Relaxed point defects in LaPtGa2 (Cmcm)

Each is one defect in a periodic cell, named by the atoms that it adds and removes. Nearby atoms may have rearranged, and its site needn't be the most stable one. Unless it was free, the lattice is the bulk crystal's, which may come from another functional.

One Ga vacancy (Ga23La12Pt12), relaxed in r2SCAN:
47
Lattice="-6.4953 -5.5425 6.8848 6.4953 -5.5425 6.8848 -25.9813 0 13.7695" pbc="T T T"
Ga -2.195 -1.641 3.061
Pt -2.152 -3.15 5.17
La -8.531 -0.824 5.276
Ga -4.331 -3.85 6.463
Ga 0 -3.827 6.496
Ga -10.858 -1.624 7.27
La -6.495 -4.704 8.533
La -2.184 -4.756 8.623
Pt -8.709 -2.372 8.598
Pt -12.991 -2.33 8.633
Ga -4.3 -7.184 9.946
Ga 0 -7.219 9.931
Ga -15.172 -1.643 9.928
Ga -12.991 -3.869 10.739
Ga -8.625 -3.874 10.75
Pt 0 -8.881 12.002
La -6.495 -6.269 12.018
Pt -15.185 -3.208 12.013
La -21.62 -0.749 12.036
Pt -4.344 -8.692 12.055
La -10.955 -6.366 12.161
Ga -2.165 -9.392 13.347
Ga -17.317 -3.875 13.387
Ga -12.991 -3.858 13.382
Ga -23.802 -1.703 14.144
Ga -8.628 -7.167 14.155
La -4.311 -10.299 15.508
Pt -10.777 -7.914 15.483
La -19.486 -4.75 15.518
La -15.114 -4.782 15.487
Pt -25.981 -2.251 15.486
Pt -21.66 -2.343 15.487
Ga -12.991 -7.284 16.692
Ga -17.305 -7.185 16.812
Ga -10.861 -9.416 17.634
Ga -25.981 -3.805 17.602
Ga -21.721 -3.845 17.595
Pt -17.292 -8.751 18.898
La -23.847 -6.292 18.921
La -19.486 -6.342 18.936
Pt -12.991 -8.698 18.954
Ga -15.159 -9.417 20.272
Ga -21.665 -7.245 21.029
Ga -25.981 -7.194 21.062
La -17.362 -10.325 22.372
Pt -23.807 -7.885 22.371
Ga -23.747 -9.387 24.48
